Relaxed structures: R3m GeTe(11-20) on Pnma SrHfO3(010)

4 cells of GeTe(11-20) on 3 of SrHfO3(010), with [2-201] along [100]; the film is strained by +1.2% and −4.8% in the plane and −0.4% along its normal. The learned potential PET-MAD placed the film on the substrate, for up to three pairs of terminations. DFT then relaxed up to 6 Å on each side of the interface, with the rest of the substrate held and the rest of the film rigid, and the same atoms of each slab alone.

The interface (44 Ge, 30 Hf, 90 O, 30 Sr and 44 Te atoms), relaxed in r2SCAN+rVV10:
238
Lattice="0 5.779 0 -17.2841 0 0 0 0 56" pbc="T T F"
O -13.05 1.351 6.845
O -7.289 1.351 6.845
O -1.528 1.351 6.845
O -12.87 4.239 6.838
O -7.109 4.239 6.838
O -1.347 4.239 6.838
Hf -11.579 0.008 7.094
Hf -5.817 0.008 7.094
Hf -0.056 0.008 7.094
Hf -14.347 2.899 7.094
Hf -8.586 2.899 7.094
Hf -2.824 2.899 7.094
O -15.901 1.493 7.275
O -10.14 1.493 7.275
O -4.378 1.493 7.275
O -15.782 4.384 7.276
O -10.02 4.384 7.276
O -4.259 4.384 7.276
Sr -14.448 0.076 8.907
Sr -8.687 0.076 8.907
Sr -2.925 0.076 8.907
Sr -17.24 2.965 8.904
Sr -11.479 2.965 8.904
Sr -5.717 2.965 8.904
O -14.034 2.837 9.033
O -8.272 2.837 9.033
O -2.511 2.837 9.033
O -11.888 5.722 9.032
O -6.127 5.722 9.032
O -0.365 5.722 9.032
O -16.046 1.646 10.774
O -10.284 1.646 10.774
O -4.523 1.646 10.774
O -15.641 4.537 10.777
O -9.88 4.537 10.777
O -4.118 4.537 10.777
Hf -14.414 2.878 11.079
Hf -8.653 2.878 11.079
Hf -2.892 2.878 11.079
Hf -17.277 5.767 11.079
Hf -11.515 5.767 11.079
Hf -5.754 5.767 11.079
O -13.145 1.263 11.357
O -7.383 1.263 11.357
O -1.622 1.263 11.357
O -12.781 4.152 11.357
O -7.02 4.152 11.357
O -1.258 4.152 11.357
O -16.891 0.079 13.102
O -11.13 0.079 13.102
O -5.369 0.079 13.102
Sr -11.553 2.748 13.102
Sr -5.791 2.748 13.102
Sr -0.03 2.748 13.102
O -14.796 2.969 13.102
O -9.035 2.969 13.102
O -3.273 2.969 13.102
Sr -14.374 5.638 13.102
Sr -8.612 5.638 13.102
Sr -2.851 5.638 13.102
O -13.145 1.263 14.847
O -7.383 1.263 14.847
O -1.622 1.263 14.847
O -12.781 4.152 14.847
O -7.02 4.152 14.847
O -1.258 4.152 14.847
Hf -11.523 0 15.139
Hf -5.761 0 15.139
Hf 0 0 15.139
Hf -14.403 2.889 15.139
Hf -8.642 2.889 15.139
Hf -2.881 2.889 15.139
O -16.026 1.627 15.43
O -10.264 1.627 15.43
O -4.503 1.627 15.43
O -15.662 4.516 15.43
O -9.901 4.516 15.43
O -4.139 4.516 15.43
Sr -14.433 0.141 17.175
Sr -8.672 0.141 17.175
Sr -2.91 0.141 17.175
O -14.011 2.81 17.175
O -8.249 2.81 17.175
O -2.488 2.81 17.175
Sr -17.254 3.031 17.175
Sr -11.493 3.031 17.175
Sr -5.731 3.031 17.175
O -11.915 5.7 17.175
O -6.154 5.7 17.175
O -0.393 5.7 17.175
O -16.026 1.627 18.921
O -10.264 1.627 18.921
O -4.503 1.627 18.921
O -15.662 4.516 18.921
O -9.901 4.516 18.921
O -4.139 4.516 18.921
Hf -11.523 0 19.212
Hf -5.761 0 19.212
Hf 0 0 19.212
Hf -14.403 2.889 19.212
Hf -8.642 2.889 19.212
Hf -2.881 2.889 19.212
O -13.145 1.263 19.503
O -7.383 1.263 19.503
O -1.622 1.263 19.503
O -12.781 4.152 19.503
O -7.02 4.152 19.503
O -1.258 4.152 19.503
O -16.9 0.108 21.232
O -5.378 0.086 21.237
Sr -5.779 2.737 21.249
Sr -0.026 2.728 21.219
Sr -11.551 2.752 21.236
O -14.756 2.948 21.245
O -3.266 2.973 21.239
Sr -8.545 5.607 21.238
Sr -2.873 5.625 21.222
O -11.128 0.067 21.287
O -9.062 2.992 21.259
Sr -14.419 5.66 21.251
O -7.435 1.206 23.014
O -1.707 1.186 23.042
O -6.999 4.143 22.995
O -1.171 4.064 22.998
O -13.174 1.207 23.117
O -12.696 4.088 23.11
Hf -5.711 0.024 23.321
Hf -0.041 0.001 23.287
Hf -14.454 2.928 23.329
Hf -2.893 2.919 23.321
Hf -11.493 5.77 23.257
Hf -8.62 2.897 23.363
O -16.112 1.701 23.545
O -4.606 1.756 23.537
O -15.562 4.639 23.458
O -4.005 4.65 23.52
O -10.314 1.633 23.634
O -9.91 4.535 23.707
Sr -8.415 0.171 25.198
Sr -14.61 0.268 25.227
Sr -11.694 2.943 25.181
Sr -2.785 0.238 25.289
O -14.156 2.795 25.308
O -8.161 2.76 25.296
O -2.528 2.778 25.298
Sr -5.773 3.097 25.298
Sr -0.12 3.084 25.25
O -6.044 5.597 25.298
O -0.276 5.593 25.289
O -11.966 5.757 25.499
Ge -11.657 5.666 27.252
Te -4.747 1.272 28.234
Te -9.246 1.248 28.299
Te -0.515 1.321 28.336
Te -13.328 1.591 28.304
Ge -9.725 4.285 28.323
Ge -4.85 4.408 28.525
Ge -0.532 4.458 28.535
Ge -2.818 1.448 30.185
Ge -7.098 1.328 30.33
Te -15.653 4.197 30.256
Te -6.91 4.2 30.331
Te -2.656 4.226 30.333
Ge -15.952 1.446 30.389
Ge -11.542 1.423 30.404
Te -11.342 4.213 30.509
Te -9.086 1.307 32.443
Te -4.846 1.321 32.425
Te -13.522 1.312 32.459
Te -0.565 1.33 32.476
Ge -9.402 4.282 32.502
Ge -5.097 4.298 32.528
Ge -0.662 4.339 32.535
Ge -13.802 4.367 32.464
Ge -15.908 1.412 34.538
Ge -11.586 1.412 34.538
Ge -7.266 1.412 34.538
Ge -2.944 1.412 34.538
Te -15.669 4.197 34.538
Te -11.348 4.197 34.538
Te -7.027 4.197 34.538
Te -2.706 4.197 34.538
Te -13.508 1.307 36.617
Te -9.187 1.307 36.617
Te -4.866 1.307 36.617
Te -0.545 1.307 36.617
Ge -13.747 4.301 36.618
Ge -9.426 4.301 36.618
Ge -5.105 4.301 36.618
Ge -0.784 4.301 36.618
Ge -15.908 1.412 38.698
Ge -11.586 1.412 38.698
Ge -7.266 1.412 38.698
Ge -2.944 1.412 38.698
Te -15.669 4.197 38.697
Te -11.348 4.197 38.697
Te -7.027 4.197 38.697
Te -2.706 4.197 38.697
Te -13.508 1.307 40.777
Te -9.187 1.307 40.777
Te -4.866 1.307 40.777
Te -0.545 1.307 40.777
Ge -13.747 4.301 40.778
Ge -9.426 4.301 40.778
Ge -5.105 4.301 40.778
Ge -0.784 4.301 40.778
Ge -15.908 1.412 42.857
Ge -11.586 1.412 42.857
Ge -7.266 1.412 42.857
Ge -2.944 1.412 42.857
Te -15.669 4.197 42.856
Te -11.348 4.197 42.856
Te -7.027 4.197 42.856
Te -2.706 4.197 42.856
Ge -13.666 4.372 44.792
Ge -9.345 4.372 44.792
Ge -5.024 4.372 44.792
Ge -0.703 4.372 44.792
Te -13.48 1.31 44.925
Te -9.159 1.31 44.925
Te -4.838 1.31 44.925
Te -0.517 1.31 44.925
Te -15.618 4.184 46.976
Te -11.297 4.184 46.976
Te -6.976 4.184 46.976
Te -2.655 4.184 46.976
Ge -15.732 1.37 47.286
Ge -11.411 1.37 47.286
Ge -7.09 1.37 47.286
Ge -2.769 1.37 47.286
Ge -13.502 4.367 48.773
Ge -9.181 4.367 48.773
Ge -4.86 4.367 48.773
Ge -0.539 4.367 48.773
Te -13.476 1.269 49.168
Te -9.155 1.269 49.168
Te -4.834 1.269 49.168
Te -0.513 1.269 49.168

The strained slab of R3m GeTe(11-20) alone (44 Ge and 44 Te atoms), relaxed in r2SCAN+rVV10:
88
Lattice="0 5.779 0 -17.2841 0 0 0 0 34.56" pbc="T T F"
Te -13.454 1.243 6.822
Te -9.133 1.243 6.822
Te -4.812 1.243 6.822
Te -0.491 1.243 6.822
Ge -13.445 4.38 7.171
Ge -9.124 4.38 7.171
Ge -4.803 4.38 7.171
Ge -0.482 4.38 7.171
Ge -15.717 1.365 8.707
Ge -11.396 1.364 8.707
Ge -7.075 1.365 8.707
Ge -2.754 1.365 8.707
Te -15.573 4.168 8.97
Te -11.252 4.168 8.97
Te -6.931 4.168 8.97
Te -2.61 4.168 8.97
Te -13.447 1.304 11.034
Te -9.126 1.304 11.034
Te -4.805 1.304 11.034
Te -0.484 1.304 11.034
Ge -13.646 4.376 11.179
Ge -9.325 4.376 11.179
Ge -5.004 4.376 11.179
Ge -0.683 4.376 11.179
Ge -15.885 1.406 13.124
Ge -11.564 1.406 13.124
Ge -7.243 1.406 13.124
Ge -2.922 1.406 13.124
Te -15.646 4.191 13.123
Te -11.325 4.191 13.123
Te -7.004 4.191 13.123
Te -2.683 4.191 13.123
Te -13.485 1.301 15.203
Te -9.164 1.301 15.203
Te -4.843 1.301 15.203
Te -0.522 1.301 15.203
Ge -13.724 4.296 15.204
Ge -9.403 4.296 15.204
Ge -5.082 4.296 15.204
Ge -0.761 4.296 15.204
Ge -15.885 1.406 17.284
Ge -11.564 1.406 17.284
Ge -7.243 1.406 17.284
Ge -2.922 1.406 17.284
Te -15.646 4.191 17.283
Te -11.325 4.191 17.283
Te -7.004 4.191 17.283
Te -2.683 4.191 17.283
Te -13.485 1.301 19.363
Te -9.164 1.301 19.363
Te -4.843 1.301 19.363
Te -0.522 1.301 19.363
Ge -13.724 4.296 19.363
Ge -9.403 4.296 19.363
Ge -5.082 4.296 19.363
Ge -0.761 4.296 19.363
Ge -15.885 1.406 21.443
Ge -11.564 1.406 21.443
Ge -7.243 1.406 21.443
Ge -2.922 1.406 21.443
Te -15.646 4.191 21.442
Te -11.325 4.191 21.442
Te -7.004 4.191 21.442
Te -2.683 4.191 21.442
Ge -13.644 4.366 23.378
Ge -9.323 4.366 23.378
Ge -5.002 4.366 23.378
Ge -0.681 4.366 23.378
Te -13.457 1.305 23.511
Te -9.136 1.305 23.511
Te -4.815 1.305 23.511
Te -0.494 1.305 23.511
Te -15.595 4.178 25.561
Te -11.274 4.178 25.561
Te -6.953 4.178 25.561
Te -2.632 4.178 25.561
Ge -15.709 1.364 25.872
Ge -11.388 1.364 25.872
Ge -7.067 1.364 25.872
Ge -2.746 1.364 25.872
Ge -13.479 4.362 27.359
Ge -9.158 4.362 27.359
Ge -4.837 4.362 27.359
Ge -0.516 4.362 27.359
Te -13.453 1.263 27.754
Te -9.132 1.263 27.754
Te -4.811 1.263 27.754
Te -0.49 1.263 27.754
